Relaxed structures from a DFT study of a Ge dangling bond (backed by three Ge) near the interface of GeO2 on Ge(001)

They can include metastable forms and reference structures, such as a clean host or a free molecule. Learned potentials proposed many of the starting structures, and made any amorphous part.

A reaction's end (Ge124H8O63), relaxed in HSE06:
195
Lattice="11.3532 0 0 0 11.3532 0 0.4811 -0.3806 28.5721" pbc="T T T"
O 4.999 4.846 0.146
H 4.318 9.305 0.072
O 5.799 0.552 0.579
O 8.576 8.238 0.819
O 3.153 2.828 0.859
H 11.155 5.428 1.035
Ge 7.201 1.354 1.326
Ge 2.022 7.428 1.296
Ge 9.761 9.475 1.333
Ge 1.963 1.65 1.46
Ge 4.272 4.029 1.533
Ge 10.182 4.362 1.54
Ge 3.849 9.168 1.504
Ge 7.449 7.114 1.665
Ge 0.188 8.389 2.669
Ge 3.039 11.176 2.725
Ge 8.595 11.186 2.666
Ge 0.17 2.747 2.767
Ge 5.905 2.778 2.84
Ge 2.933 5.633 2.761
Ge 5.727 8.351 2.865
Ge 8.735 5.592 3.033
Ge 10.062 1.259 4.098
Ge 4.48 1.25 4.17
Ge 1.542 4.194 4.202
Ge 1.512 9.872 4.16
Ge 7.177 9.854 4.18
Ge 7.252 4.162 4.321
Ge 4.387 6.906 4.285
Ge 10.21 7.041 4.276
Ge 3.012 2.722 5.538
Ge 8.701 2.685 5.606
Ge 2.952 8.419 5.586
Ge 8.668 8.453 5.574
Ge 0.101 11.25 5.597
Ge 5.804 5.539 5.715
Ge 0.193 5.578 5.693
Ge 5.845 11.249 5.667
Ge 1.56 1.329 6.969
Ge 10.093 4.133 7.035
Ge 7.263 7.021 7.011
Ge 4.392 9.816 7.022
Ge 10.056 9.841 7.049
Ge 7.279 1.304 7.062
Ge 4.386 4.097 7.069
Ge 1.6 7 7.078
Ge 2.967 -0.095 8.396
Ge 0.173 2.727 8.441
Ge 8.66 5.578 8.41
Ge 5.833 8.413 8.441
Ge 11.487 8.405 8.447
Ge 8.67 -0.104 8.497
Ge 5.837 2.705 8.462
Ge 3.001 5.558 8.484
Ge 4.381 1.295 9.846
Ge 7.253 4.169 9.832
Ge 1.578 9.831 9.826
Ge 10.119 1.316 9.883
Ge 1.568 4.136 9.893
Ge 4.442 6.983 9.877
Ge 10.062 6.976 9.859
Ge 7.229 9.828 9.895
Ge 8.693 2.785 11.24
Ge 3.009 8.434 11.249
Ge 0.19 -0.131 11.271
Ge 5.763 -0.117 11.278
Ge 3.004 2.714 11.302
Ge 5.839 5.539 11.284
Ge 11.481 5.563 11.275
Ge 8.654 8.392 11.294
Ge 7.188 1.395 12.567
Ge 1.577 7.008 12.624
Ge 1.616 1.249 12.715
Ge 4.41 4.152 12.73
Ge 10.091 4.156 12.734
Ge 7.226 6.96 12.706
Ge 10.121 9.81 12.677
Ge 4.369 9.833 12.757
Ge 8.611 -0.037 13.876
Ge 5.839 2.723 14.137
Ge 11.55 2.676 14.071
Ge 2.949 5.603 14.073
Ge 8.671 5.603 14.146
Ge 5.766 8.351 14.114
Ge 11.58 8.388 14.114
Ge 2.986 -0.12 14.27
Ge 7.306 9.828 15.273
Ge 10.039 1.25 15.366
Ge 1.613 4.107 15.47
Ge 7.245 4.177 15.549
Ge 10.181 6.961 15.542
Ge 4.52 1.258 15.648
Ge 4.255 7.03 15.597
Ge 1.547 9.775 15.719
Ge 9.167 8.941 16.544
Ge 10.879 10.77 16.711
Ge 8.922 2.892 16.773
Ge 3.318 3.033 16.9
Ge 11.345 5.257 16.87
Ge 5.622 5.475 16.858
Ge 6.038 11.096 16.864
O 10.076 4.106 17.285
Ge 2.948 8.404 17.274
O 4.472 4.264 17.465
H 6.997 0.555 17.73
H 0.588 5.628 18.208
O 6.334 6.448 18.165
O 8.419 8.816 18.154
O 10.811 0.14 18.343
O 8.415 2.193 18.322
O 2.491 2.515 18.377
Ge 4.709 9.721 18.386
O 2.094 7.424 18.558
H 5.474 2.35 18.717
H 5.203 1.667 18.84
O 10.68 7.487 19.318
O 3.97 11.056 19.279
O 6.842 4.037 19.618
Ge 9.203 8.39 19.646
O 5.528 8.746 19.619
Ge 6.359 7.22 19.733
O 1.106 9.709 19.659
Ge 8.281 3.047 19.828
Ge 0.959 7.978 19.78
Ge 11.092 10.773 19.896
Ge 2.654 2.978 20.049
O 9.723 3.948 20.155
O 3.909 4.165 20.237
O 7.966 7.454 20.416
O 1.194 3.78 20.525
O 9.727 9.834 20.487
Ge 5.54 4.442 20.733
Ge 3.994 0.22 20.932
O 5.633 6.167 20.94
O 11.557 0.678 20.969
O 2.929 1.583 21.049
O 8.028 1.931 21.141
Ge 11.01 3.872 21.321
O 5.616 0.669 21.391
O 1.224 7.558 21.452
O 3.508 10.243 21.932
Ge 6.58 1.919 22.114
O 10.905 5.389 22.127
O 5.878 3.52 22.173
Ge 11.292 1.062 22.647
O 10.718 2.7 22.567
O 5.683 8.423 22.6
Ge 0.425 6.723 22.774
Ge 4.433 9.511 23.208
O 10.138 -0.058 23.256
O 10.445 7.54 23.608
O 1.341 0.997 23.681
O 6.991 1.548 23.748
O 3.413 2.892 23.653
O 7.701 6.425 23.702
Ge 6.115 7.179 23.775
O 1.716 6.28 23.866
O 4.672 6.153 23.968
H 3.927 3.595 24.059
O 3.247 8.634 24.137
O 5.055 10.827 24.171
Ge 2.112 2.256 24.611
Ge 9.234 6.718 24.6
Ge 3.188 6.944 24.554
O 7.945 10.391 24.607
Ge 6.582 0.124 24.654
Ge 9.552 -0.28 24.891
O 0.972 3.536 24.904
O 10.033 5.25 25.119
O 6.038 8.223 25.184
O 10.451 9.783 25.62
H 9.544 0.998 25.704
O 2.799 1.543 26.046
Ge 11.223 4.311 25.99
O 8.725 7.618 26.021
O 6.438 0.673 26.305
O 3.071 6.689 26.279
Ge 7.094 8.006 26.536
O 1.681 10.236 26.474
O 10.366 3.018 26.807
O 0.487 7.758 26.945
Ge 11.536 9.466 26.916
Ge 2.661 0.17 27.09
O 0.835 5.122 27.21
O 6.402 6.605 27.296
Ge 1.737 6.624 27.433
O 6.893 9.449 27.496
O 4.2 10.784 27.457
Ge 5.938 10.933 27.556
O 8.1 4.332 27.69
Ge 9.351 3.221 28.229
O 1.794 0.652 28.524
Ge 6.942 5.41 28.453
O 10.84 9.918 28.456
O 8.62 1.651 28.56

A reaction's end (Ge124H8O63), relaxed in HSE06:
195
Lattice="11.3532 0 0 0 11.3532 0 0.4811 -0.3806 28.5721" pbc="T T T"
O 4.997 4.849 0.145
H 4.327 9.295 0.077
O 5.797 0.541 0.592
O 8.575 8.237 0.82
O 3.154 2.826 0.859
H 11.154 5.423 1.03
Ge 7.201 1.352 1.329
Ge 2.022 7.428 1.295
Ge 9.76 9.475 1.333
Ge 1.963 1.649 1.46
Ge 4.272 4.029 1.532
Ge 10.182 4.359 1.542
Ge 3.85 9.165 1.507
Ge 7.448 7.113 1.666
Ge 0.188 8.389 2.668
Ge 3.041 11.175 2.724
Ge 8.597 11.185 2.669
Ge 0.172 2.745 2.77
Ge 5.906 2.779 2.839
Ge 2.933 5.633 2.761
Ge 5.728 8.349 2.869
Ge 8.735 5.591 3.033
Ge 10.064 1.257 4.101
Ge 4.481 1.25 4.169
Ge 1.544 4.193 4.204
Ge 1.513 9.87 4.16
Ge 7.179 9.853 4.183
Ge 7.254 4.16 4.321
Ge 4.388 6.903 4.287
Ge 10.211 7.04 4.275
Ge 3.014 2.72 5.539
Ge 8.702 2.683 5.608
Ge 2.954 8.417 5.587
Ge 8.671 8.451 5.575
Ge 0.104 11.247 5.599
Ge 5.806 5.537 5.716
Ge 0.194 5.577 5.693
Ge 5.846 11.249 5.667
Ge 1.564 1.327 6.971
Ge 10.096 4.131 7.037
Ge 7.266 7.018 7.012
Ge 4.394 9.815 7.023
Ge 7.279 1.303 7.064
Ge 4.389 4.094 7.071
Ge 1.601 6.998 7.079
Ge 10.059 9.838 7.051
Ge 2.971 -0.097 8.398
Ge 0.176 2.724 8.441
Ge 8.664 5.576 8.413
Ge 5.836 8.411 8.441
Ge 8.67 -0.108 8.497
Ge 5.84 2.705 8.467
Ge 3.003 5.556 8.484
Ge 11.49 8.403 8.451
Ge 7.257 4.17 9.838
Ge 1.581 9.829 9.829
Ge 4.385 1.292 9.85
Ge 10.119 1.313 9.879
Ge 1.571 4.132 9.893
Ge 4.445 6.981 9.875
Ge 10.067 6.973 9.864
Ge 7.232 9.822 9.896
Ge 8.698 2.781 11.24
Ge 3.014 8.431 11.25
Ge 5.768 -0.124 11.281
Ge 11.539 -0.134 11.268
Ge 3.008 2.712 11.305
Ge 5.842 5.545 11.288
Ge 11.487 5.558 11.279
Ge 8.657 8.389 11.3
Ge 7.199 1.386 12.566
Ge 1.585 7.003 12.626
Ge 1.609 1.246 12.709
Ge 10.096 4.15 12.737
Ge 4.417 4.152 12.73
Ge 7.228 6.962 12.718
Ge 10.125 9.807 12.682
Ge 4.374 9.826 12.762
Ge 8.623 -0.038 13.887
Ge 5.847 2.716 14.126
Ge 11.557 2.673 14.077
Ge 2.961 5.604 14.078
Ge 8.67 5.59 14.147
Ge 5.777 8.36 14.136
Ge 11.584 8.379 14.113
Ge 2.971 -0.131 14.256
Ge 7.308 9.852 15.302
Ge 10.053 1.245 15.381
Ge 1.619 4.111 15.473
Ge 10.178 6.954 15.535
Ge 4.497 1.261 15.611
Ge 7.256 4.152 15.553
Ge 4.272 7.022 15.611
Ge 1.552 9.76 15.721
Ge 9.173 8.933 16.546
Ge 10.886 10.754 16.716
Ge 8.936 2.881 16.797
Ge 6.008 -0.21 16.858
Ge 3.331 3.029 16.889
Ge 11.346 5.257 16.867
Ge 5.638 5.448 16.858
O 10.091 4.096 17.302
Ge 2.965 8.402 17.279
O 4.492 4.239 17.481
H 6.896 0.693 17.709
O 6.406 6.404 18.146
H 0.606 5.633 18.195
O 8.465 8.792 18.172
O 10.793 0.093 18.36
O 8.448 2.173 18.351
O 2.545 2.45 18.363
Ge 4.716 9.742 18.384
O 2.131 7.399 18.557
O 10.716 7.432 19.319
O 4.014 11.093 19.282
H 7.616 10.853 19.517
O 6.726 3.908 19.576
O 5.52 8.712 19.583
O 1.143 9.681 19.629
Ge 6.375 7.203 19.701
Ge 9.241 8.335 19.659
Ge 8.231 3.036 19.843
Ge 0.991 7.95 19.777
Ge 11.121 10.725 19.904
Ge 2.609 2.959 20.026
H 7.212 10.912 20.136
O 9.624 4.011 20.19
O 3.838 4.164 20.267
O 1.105 3.738 20.397
O 7.974 7.424 20.411
O 9.807 9.743 20.534
Ge 5.487 4.429 20.709
Ge 3.982 0.248 20.935
O 5.62 6.153 20.888
O 11.57 0.637 20.972
O 2.875 1.579 21.05
O 8.014 1.972 21.205
Ge 10.971 3.878 21.284
O 5.578 0.755 21.414
O 1.251 7.557 21.457
O 3.524 10.25 21.919
O 10.94 5.383 22.114
Ge 6.553 1.983 22.16
O 5.855 3.584 22.192
O 10.728 2.697 22.531
Ge 11.292 1.058 22.637
O 5.688 8.424 22.596
Ge 0.442 6.72 22.773
Ge 4.439 9.516 23.202
O 10.12 -0.039 23.256
O 3.408 2.878 23.649
O 10.457 7.532 23.603
O 1.329 0.991 23.687
O 7.708 6.431 23.7
O 6.951 1.596 23.793
Ge 6.123 7.185 23.776
O 1.726 6.278 23.873
H 3.913 3.595 24.043
O 4.679 6.161 23.972
O 3.251 8.641 24.128
O 5.054 10.833 24.167
Ge 2.107 2.249 24.612
Ge 9.242 6.719 24.598
Ge 3.196 6.953 24.557
O 7.936 10.421 24.609
Ge 6.568 0.146 24.67
Ge 9.548 -0.262 24.893
O 0.968 3.53 24.904
O 10.033 5.248 25.12
O 6.047 8.231 25.182
O 10.445 9.794 25.615
H 9.55 1.012 25.714
O 2.799 1.535 26.044
Ge 11.225 4.311 25.991
O 8.732 7.624 26.017
O 6.42 0.676 26.325
O 3.076 6.707 26.283
Ge 7.1 8.008 26.536
O 1.677 10.233 26.476
O 10.368 3.02 26.812
O 0.48 7.758 26.94
Ge 11.528 9.466 26.911
Ge 2.657 0.165 27.093
O 0.843 5.124 27.204
O 6.41 6.602 27.289
Ge 1.736 6.631 27.431
O 6.896 9.447 27.5
O 4.193 10.775 27.469
Ge 5.931 10.926 27.569
O 8.1 4.33 27.693
Ge 9.349 3.218 28.232
O 1.79 0.654 28.524
Ge 6.942 5.411 28.452
O 10.833 9.917 28.453
O 8.615 1.647 28.559
